Relaxed surfaces of K3As4OCl4Br2F7 (P1)

Miller indices refer to the conventional cell with roughly a = 10.2 Å, b = 9.3 Å, c = 8.4 Å, alpha = 105.2°, beta = 57.7°, gamma = 122.0°. A slab's termination, or an adsorbate's site, needn't be the most stable one. Unless it was free, the lattice is the bulk crystal's, which may come from another functional.

A (111) slab (12 As, 6 Br, 12 Cl, 21 F, 9 K and 3 O atoms), relaxed in r2SCAN with the first 21 atoms held:
63
Lattice="8.8122 0 0 -0.6604 13.7441 0 0 0 27.7935" pbc="T T F"
Cl 1.025 9.756 12.099
Cl 3.435 5.177 12.562
F 3.941 2.273 12.93
Br 7.5 1.291 13.173
As 8.197 8.61 13.228
K 6.362 4.357 13.402
K 0.179 12.512 13.795
As 2.811 3.189 13.907
K 3.523 8.022 13.903
F 6.285 12.137 13.883
As 5.05 13.365 13.993
O 0.638 7.73 14.152
F 0.059 5.149 14.383
F 8.019 9.924 14.381
Br 3.345 11.348 14.488
Cl 6.449 7.118 14.862
F 4.058 3.712 15.028
Cl 2.506 1.225 15.285
As 0.3 6.542 15.429
F 2.063 6.204 15.526
F 5.334 13.661 15.695
Cl 4.463 2.461 7.754
Cl 6.393 11.888 8.225
Br 1.577 7.766 8.396
F 6.829 9.003 8.745
As 2.843 1.367 8.894
F 0.932 4.893 9.173
As -0.283 6.155 9.243
K 0.274 10.682 9.196
K 3.644 5.323 9.574
As 5.622 9.949 9.612
O 4.045 0.487 9.866
K 6.891 0.821 9.888
F 2.754 11.661 9.947
F 2.619 2.697 10.009
Br 6.831 4.268 10.07
Cl 0.381 13.596 10.468
F 6.789 10.444 10.822
F 0.037 6.589 10.891
Cl 5.131 7.984 10.918
As 2.99 12.984 11.088
F 4.746 12.612 11.175
Cl 7.05 3.342 16.428
Cl 0.085 12.306 16.839
F 0.558 9.32 16.934
As 5.332 2.161 17.623
Br 4.202 8.557 17.624
F 3.659 5.505 17.85
K 3.04 11.619 17.789
K 0.636 1.447 17.964
As -0.448 10.118 18.125
K 6.278 5.95 18.196
O 6.618 1.192 18.407
As 2.434 6.658 18.363
Br 0.791 4.683 18.753
F 5.333 3.419 18.854
Cl 3.641 0.804 19.042
F 5.393 12.417 19.004
F 0.907 10.601 19.123
Cl 8.231 8.131 19.338
As 6.374 0.182 19.845
F 7.451 13.621 19.895
F 3.004 6.678 19.996

A (111) slab (24 As, 12 Br, 24 Cl, 42 F, 18 K and 6 O atoms), relaxed in r2SCAN with the first 44 atoms held:
126
Lattice="13.76 0 0 0.8459 17.604 0 0 0 28.517" pbc="T T F"
Cl 10.119 7.31 12.099
Cl 10.541 16.112 12.099
Cl 5.429 5.123 12.562
Cl 5.852 13.925 12.562
F 2.504 4.756 12.93
F 2.927 13.558 12.93
As 8.63 0.201 13.228
Br 1.352 1.249 13.173
As 9.053 9.004 13.228
Br 1.775 10.051 13.173
K 4.47 2.238 13.402
K 4.893 11.04 13.402
K 12.912 8.023 13.795
K 13.335 16.825 13.795
F 12.244 1.941 13.883
K 8.267 4.898 13.903
As 3.474 5.841 13.907
F 12.667 10.743 13.883
K 8.69 13.7 13.903
As 3.897 14.643 13.907
As 13.53 3.116 13.993
As 13.953 11.918 13.993
O 8.113 7.794 14.152
O 8.536 16.596 14.152
F 9.95 0.316 14.381
F 5.563 8.496 14.383
F 10.373 9.118 14.381
F 5.986 17.298 14.383
Br 11.597 4.916 14.488
Br 12.02 13.718 14.488
Cl 7.223 2.019 14.862
Cl 7.646 10.821 14.862
F 3.936 4.571 15.028
F 4.359 13.373 15.028
Cl 1.526 6.24 15.285
Cl 1.949 15.042 15.285
As 6.943 8.189 15.429
As 7.365 16.991 15.429
F 6.521 6.443 15.526
F 6.944 15.245 15.526
F 13.812 2.819 15.695
F 14.235 11.621 15.695
Cl 3.353 1.574 16.418
Cl 3.776 10.376 16.418
Cl 2.521 4.259 7.726
Br 8.507 15.934 7.9
F 9.485 9.983 8.006
Br 3.445 12.659 8.021
Cl 12.286 10.742 8.135
Cl 12.053 1.775 8.151
F 9.109 1.627 8.395
F 5.602 16.754 8.36
As 1.442 5.943 8.835
As 6.1 0.143 8.9
As 10.085 11.396 8.857
F 3.657 9.314 8.996
As 2.035 14.632 8.967
As 5.247 10.082 9.13
K 11.416 16.816 9.165
As 10.084 2.764 9.315
K 11.045 8.047 9.267
K 5.188 4.806 9.645
Cl 7.727 11.757 9.621
K 5.993 14.363 9.633
F 2.859 6.247 9.827
O 0.651 4.779 9.913
F 11.864 5.517 9.891
O 1.104 13.48 9.941
F 12.304 14.208 9.879
Br 4.276 1.717 10.007
K 0.897 1.909 9.955
K 1.35 10.649 9.973
Br 6.318 8.204 10.109
F 3.327 14.968 10.097
Cl 14.477 16.498 10.103
F 10.346 10.5 10.335
Cl 8.065 3.543 10.394
Cl 13.899 7.817 10.397
F 7.084 16.936 10.437
F 10.331 1.605 10.602
F 4.797 10.831 10.64
F 12.672 3.469 11.117
As 13.123 5.189 11.099
As 13.552 13.92 11.092
F 13.132 12.209 11.186
Cl 13.037 16.935 16.716
Cl 12.625 8.056 16.799
F 9.959 16.534 16.87
F 9.571 8.045 16.962
F 6.195 13.338 17.313
Br 8.574 4.408 17.38
Br 9.271 12.79 17.429
As 2.695 12.211 17.648
K 2.205 17.103 17.847
F 5.598 5.134 17.875
K 12.16 14.233 17.923
As 9.856 0.096 18.022
As 2.007 3.336 17.986
K 11.718 5.09 17.966
K 1.737 8.064 18.09
K 5.799 2.506 18.188
F 12.709 2.638 18.161
As 10.53 8.826 18.207
As 7.219 14.46 18.204
As 6.864 6.217 18.419
O 1.641 10.975 18.401
K 6.367 10.994 18.563
Br 5.252 15.962 18.619
O 1.302 2.063 18.896
F 12.904 11.727 18.914
F 3.932 12.121 18.897
Cl 7.811 0.289 19.05
F 3.477 3.472 18.968
Br 5.008 7.933 19.031
Cl 1.439 13.954 18.982
F 10.859 7.346 19.081
F 11.153 16.398 19.097
Cl 0.879 5.181 19.209
Cl 8.64 9.097 19.515
F 13.324 0.404 19.552
F 7.015 13.527 19.672
As 13.29 2.144 19.764
F 13.917 9.584 19.834
As 0.596 11.296 19.802
F 6.94 5.504 19.988
Cl 10.874 1.878 20.203

A (010) slab (8 As, 4 Br, 8 Cl, 14 F, 6 K and 2 O atoms), relaxed in r2SCAN with the first 15 atoms held:
42
Lattice="8.2633 0 0 -2.9412 8.3069 0 0 0 29.9881" pbc="T T F"
Cl 0.119 4.756 12.596
As 2.156 3.737 12.9
K 1.588 7.926 13.136
O 2.911 5.334 13.18
Cl 4.763 2.806 13.432
F 4.35 7.355 13.479
As 4.623 5.581 13.584
F 1.787 3.417 14.587
F 0.369 1.076 15.401
K -0.874 3.506 15.535
Br -0.656 6.943 15.466
As 5.198 7.898 16.173
Br 5.803 0.662 16.416
F 3.152 5.297 16.759
F 0.438 0.091 17.753
F 2.455 5.517 7.637
Br 4.202 2.931 7.8
K 1.162 7.933 8.22
As 1.872 3.983 8.267
Br -0.476 5.2 8.592
F 0.291 1.178 9.175
F 2.326 4.34 9.908
Cl 6.09 0.086 10.419
K 6.115 3.262 10.626
As 0.308 0.243 10.655
Cl 2.652 0.711 10.829
F -0.008 1.637 11.67
F 5.229 5.544 11.929
Cl 0.854 3.952 18.002
As 3.327 4.132 18.054
Cl 5.67 4.65 18.078
K 0.954 7.116 18.436
F 3.086 5.339 19.303
F 2.787 1.028 19.603
Cl 5.905 0.507 20.477
K -0.735 3.355 20.514
As 4.983 7.6 20.625
O 0.5 0.852 20.935
Cl -0.835 6.51 20.943
F 1.993 2.814 21.207
As 2.229 1.05 21.273
F 4.693 7.2 22.289

A (1-10) slab (8 As, 4 Br, 8 Cl, 14 F, 6 K and 2 O atoms), relaxed in r2SCAN with the first 16 atoms held:
42
Lattice="8.2633 0 0 -3.0237 8.5456 0 0 0 29.0223" pbc="T T F"
F -0.287 2.406 11.892
F 2.226 0.332 11.979
As -0.85 4.041 12.161
F -1.698 6.689 12.896
Br 5.077 3.339 13.006
K 3.804 6.737 13.56
F -0.356 4.058 13.834
Cl 0.125 0.386 15.188
As 2.596 0.274 15.37
Cl 1.934 8.536 15.802
K 6.663 2.839 15.941
F -0.669 7.17 15.92
F 1.061 3.724 16.29
Cl 4.038 5.031 16.268
F 2.426 0.937 16.984
As 1.43 5.084 17.338
Cl 2.98 4.191 7.603
As 5.333 4.303 8.132
F 5.234 2.584 8.476
K 1.395 6.58 8.717
Cl 1.839 0.085 8.846
F 4.031 7.548 8.761
Cl -0.614 4.182 8.929
F 4.884 4.761 9.764
As 7.508 0.308 9.866
K 3.102 2.517 10.383
Cl 5.447 0.186 10.894
O 5.167 7.823 11.15
As -1.371 7.374 11.255
Br 1.605 5.115 11.715
K 5.523 7.287 17.871
Cl -0.6 4.865 18.425
O 2.202 4.101 18.615
As 3.927 3.653 18.666
Br 6.81 1.25 18.992
F 4.512 5.137 19.388
F 1.847 7.104 19.467
As 4.367 0.214 19.739
F 3.59 2.937 20.294
K 0.875 2.734 20.567
Br -0.977 8.144 20.615
F 4.959 0.267 21.359
